Relaxed crystal structures

NaNO3 (R3m), relaxed in r2SCAN:
{"group": "R3m", "cell": {"a": 5.036, "c": 8.137}, "sites": [["Na", "3a", 0, 0, 0], ["N", "3a", 0, 0, 0.4443], ["O", "9b", 0.1434, -0.1434, 0.4421]]}

NaNO3 (R32), relaxed in r2SCAN:
{"group": "R32", "cell": {"a": 5.015, "c": 8.696}, "sites": [["Na", "3a", 0, 0, 0], ["N", "3b", 0, 0, 0.5], ["O", "9e", 0.2496, 0, 0.5]]}

Na3O(NO2) (Cmm2), relaxed in r2SCAN:
{"group": "Cmm2", "cell": {"a": 5.97, "b": 6.915, "c": 4.486}, "sites": [["Na", "2a", 0, 0, 0], ["Na", "4c", 0.25, 0.25, 0.491], ["N", "2b", 0, 0.5, 0.8959], ["O", "2a", 0, 0, 0.5029], ["O", "4e", 0, 0.3465, 0.0477]]}

Na3NO4 (Cm), relaxed in r2SCAN:
{"group": "Im", "cell": {"a": 5.07, "b": 7.324, "c": 5.171, "beta": 75.2}, "sites": [["N", "2a", 0, 0, 0], ["O", "2a", 0.0732, 0, 0.2451], ["O", "2a", 0.7241, 0, 0.0404], ["O", "4b", 0.1091, 0.1538, 0.8575], ["Na", "4b", -0.0394, 0.2562, 0.5107], ["Na", "2a", 0.4419, 0, 0.4828]]}

Na3NO4 (Cm), relaxed in r2SCAN:
{"group": "Cm", "cell": {"a": 6.251, "b": 7.325, "c": 5.069, "beta": 126.87}, "sites": [["Na", "2a", 0, 0, 0], ["Na", "4b", 0.0277, 0.2562, 0.5468], ["N", "2a", 0.5171, 0, 0.0755], ["O", "2a", 0.5578, 0, 0.8402], ["O", "2a", 0.7622, 0, 0.394], ["O", "4b", 0.3747, 0.1538, 0.042]]}

NaNO3 (P-62c), relaxed in r2SCAN:
{"group": "P-62c", "cell": {"a": 4.972, "c": 6.105}, "sites": [["Na", "2c", "1/3", "2/3", 0.25], ["N", "2a", 0, 0, 0], ["O", "6g", 0.252, 0, 0]]}

NaNO3 (Cc), relaxed in r2SCAN:
{"group": "Cc", "cell": {"a": 4.832, "b": 8.628, "c": 6.046, "beta": 85.34}, "sites": [["Na", "4a", 0, 0.3292, 0.25], ["N", "4a", 0.0007, 0.0256, -0.0149], ["O", "4a", 0.2405, 0.0143, 0.0477], ["O", "4a", 0.904, 0.1576, 0.9509], ["O", "4a", 0.8583, 0.9076, 0.9547]]}

Na2(NO2)(NO3) (P1), relaxed in PBEsol:
{"group": "P1", "cell": {"a": 4.893, "b": 4.955, "c": 6.114, "alpha": 70.78, "beta": 68.83, "gamma": 63.2}, "sites": [["Na", "1a", 0, 0, 0], ["Na", "1a", 0.4991, 0.4531, 0.4965], ["N", "1a", 0.2098, 0.2506, 0.2007], ["O", "1a", 0.9851, 0.5033, 0.2361], ["O", "1a", 0.468, 1.2185, 0.2229], ["N", "1a", 0.7601, 0.7255, 0.7283], ["O", "1a", 0.7987, 0.9683, 0.7049], ["O", "1a", 0.4916, 0.7365, 0.7469], ["O", "1a", 0.9906, 0.4729, 0.7305]]}

NaNO3 (P2/c), relaxed in r2SCAN:
{"group": "P2/c", "cell": {"a": 4.111, "b": 5.031, "c": 6.292, "beta": 104.88}, "sites": [["Na", "2e", 0, 0.2179, 0.25], ["N", "2f", 0.5, 0.7122, 0.25], ["O", "2f", 0.5, 0.4629, 0.25], ["O", "4g", 0.2596, 0.1638, 0.6288]]}

Na2(NO2)(NO3) (P1), relaxed in r2SCAN:
{"group": "P1", "cell": {"a": 4.112, "b": 4.019, "c": 7.882, "alpha": 71.17, "beta": 70.18, "gamma": 79.1}, "sites": [["Na", "1a", 0, 0, 0], ["Na", "1a", 0.4679, 0.4883, 0.4377], ["N", "1a", 0.2437, 0.2303, 0.254], ["O", "1a", 0.9891, 0.3894, 0.1988], ["O", "1a", 0.404, 0.9908, 0.1787], ["N", "1a", 0.7103, 0.7576, 0.7085], ["O", "1a", 0.8124, 0.6218, 0.8498], ["O", "1a", 0.4634, 0.9958, 0.7108], ["O", "1a", 0.8523, 0.6577, 0.5627]]}

NaNO3 (Ama2), relaxed in r2SCAN:
{"group": "Ama2", "cell": {"a": 8.721, "b": 6.064, "c": 4.664}, "sites": [["Na", "4a", 0, 0, 0], ["N", "4b", 0.25, 0.1416, 0.5636], ["O", "4b", 0.25, 0.1228, 0.8311], ["O", "8c", 0.125, 0.1522, 0.4327]]}

Na2(NO2)(NO3) (C2), relaxed in PBEsol:
{"group": "C2", "cell": {"a": 6.484, "b": 4.856, "c": 7.827, "beta": 106.39}, "sites": [["Na", "4c", 0.486, 0, 0.2691], ["N", "2a", 0, 0.0078, 0], ["O", "2a", 0, 0.266, 0], ["O", "4c", 0.1134, 0.8789, 0.1322], ["N", "2b", 0, 0.0391, 0.5], ["O", "4c", 0.1496, 0.8996, 0.5991]]}

Na2(NO2)(NO3) (P1), relaxed in r2SCAN:
{"group": "P1", "cell": {"a": 5.174, "b": 4.671, "c": 5.884, "alpha": 87.79, "beta": 91.78, "gamma": 57.25}, "sites": [["Na", "1a", 0.344, 0.344, 0.735], ["Na", "1a", 0.6774, 0.6746, 0.2548], ["N", "1a", 0.0195, 1.0028, -0.016], ["O", "1a", 0.7694, 0.2848, -0.0412], ["O", "1a", 0.2685, 0.9867, 0.976], ["O", "1a", 0.0226, 0.7342, 0.0148], ["N", "1a", 0.0268, 0.9502, 0.5028], ["O", "1a", 0.1173, 0.1462, 0.4602], ["O", "1a", 0.7424, 1.0816, 0.4664]]}

NaNO3 (Cc), relaxed in PBEsol:
{"group": "Cc", "cell": {"a": 4.878, "b": 8.704, "c": 6.085, "beta": 85.84}, "sites": [["Na", "4a", 0, 0.3289, 0.25], ["N", "4a", -0.0009, 0.0238, -0.0128], ["O", "4a", 0.2384, 0.014, 0.0487], ["O", "4a", 0.8997, 0.1545, 0.9545], ["O", "4a", 0.8596, 0.9058, 0.9564]]}
